Relaxed point defects in Zr3Ni (Cmcm)

Each is one defect in a periodic cell, named by the atoms that it adds and removes. Nearby atoms may have rearranged, and its site needn't be the most stable one. Unless it was free, the lattice is the bulk crystal's, which may come from another functional.

One Zr vacancy (Ni12Zr35), relaxed in r2SCAN:
47
Lattice="-9.9332 0 0 13.2443 0 -8.6851 18.2109 -11.14 4.3425" pbc="T T T"
Ni 4.968 -0.659 -7.59
Ni 8.278 -0.652 -7.599
Ni 11.587 -0.659 -7.609
Zr 16.518 -7.951 -5.473
Zr 16.542 -4.773 -5.491
Zr 19.863 -7.899 -5.426
Zr 23.225 -7.909 -5.383
Zr 9.91 -4.736 -5.43
Zr 13.246 -4.729 -5.352
Zr 9.964 -1.401 -5.403
Zr 3.278 -1.345 -5.394
Zr 6.635 -1.34 -5.376
Zr 18.206 -9.795 -3.329
Zr 21.522 -9.786 -3.257
Zr 11.589 -6.551 -3.257
Zr 18.156 -6.364 -3.295
Zr 5.083 -3.236 -3.259
Zr 8.161 -3.236 -3.255
Ni -1.579 -0.652 -3.262
Ni 1.656 -0.694 -3.257
Ni 4.89 -0.652 -3.252
Zr 24.838 -9.795 -3.185
Zr 14.955 -6.364 -3.219
Zr 9.931 -4.729 -1.162
Ni 16.686 -10.505 -1.093
Ni 19.773 -10.49 -1.104
Ni 23.141 -10.504 -1.077
Zr 9.886 -7.909 -1.131
Zr 13.248 -7.899 -1.088
Zr 3.335 -4.736 -1.084
Zr 3.28 -1.401 -1.111
Zr -3.324 -1.34 -1.138
Zr 0.033 -1.345 -1.119
Zr 16.593 -7.951 -1.041
Zr 6.636 -4.773 -1.023
Zr 11.546 -9.78 1.04
Zr 11.537 -6.362 1.04
Zr -1.615 -3.203 1.009
Zr 14.9 -9.777 1.086
Zr 18.253 -9.78 1.131
Zr 4.967 -6.399 1.086
Zr 8.329 -6.362 1.131
Zr 4.967 -3.188 1.086
Zr 1.615 -3.203 1.162
Ni 16.592 -10.504 3.249
Ni 10.027 -10.49 3.276
Ni 13.113 -10.505 3.264

One Ni vacancy (Ni11Zr36), relaxed in r2SCAN:
47
Lattice="-9.9332 0 0 13.2443 0 -8.6851 18.2109 -11.14 4.3425" pbc="T T T"
Ni 4.938 -0.632 -7.582
Ni 8.278 -0.629 -7.599
Ni 11.618 -0.632 -7.617
Zr 16.545 -7.938 -5.47
Zr 3.334 -1.364 -5.458
Zr 6.615 -1.36 -5.467
Zr 9.917 -1.359 -5.477
Zr 19.886 -7.927 -5.444
Zr 23.17 -7.947 -5.431
Zr 9.94 -4.711 -5.391
Zr 13.254 -4.721 -5.38
Zr 16.535 -4.737 -5.435
Zr 18.21 -9.761 -3.269
Zr 21.522 -9.738 -3.257
Zr 18.187 -6.456 -3.27
Zr 11.589 -6.302 -3.257
Zr 8.26 -3.208 -3.276
Zr 11.589 -3.005 -3.257
Ni -1.673 -0.669 -3.261
Ni 4.984 -0.669 -3.253
Zr 24.834 -9.761 -3.245
Zr 14.924 -6.456 -3.244
Zr 4.985 -3.208 -3.237
Ni 16.558 -10.495 -1.076
Ni 19.874 -10.536 -1.068
Ni 23.166 -10.486 -1.063
Zr 9.941 -7.947 -1.083
Zr 13.225 -7.927 -1.07
Zr 3.304 -4.711 -1.122
Zr 6.643 -4.737 -1.078
Zr 9.923 -4.721 -1.133
Zr -0.022 -1.364 -1.056
Zr 16.565 -7.938 -1.043
Zr -3.304 -1.36 -1.047
Zr 3.327 -1.359 -1.037
Zr 11.527 -9.897 1.089
Zr 18.273 -9.897 1.082
Zr 14.9 -9.774 1.086
Zr 4.967 -6.379 1.086
Zr 8.302 -6.399 1.096
Zr 11.564 -6.399 1.075
Zr -1.636 -3.226 1.109
Zr 1.636 -3.226 1.063
Zr 4.967 -3.228 1.086
Ni 9.925 -10.536 3.239
Ni 13.242 -10.495 3.247
Ni 16.567 -10.486 3.235
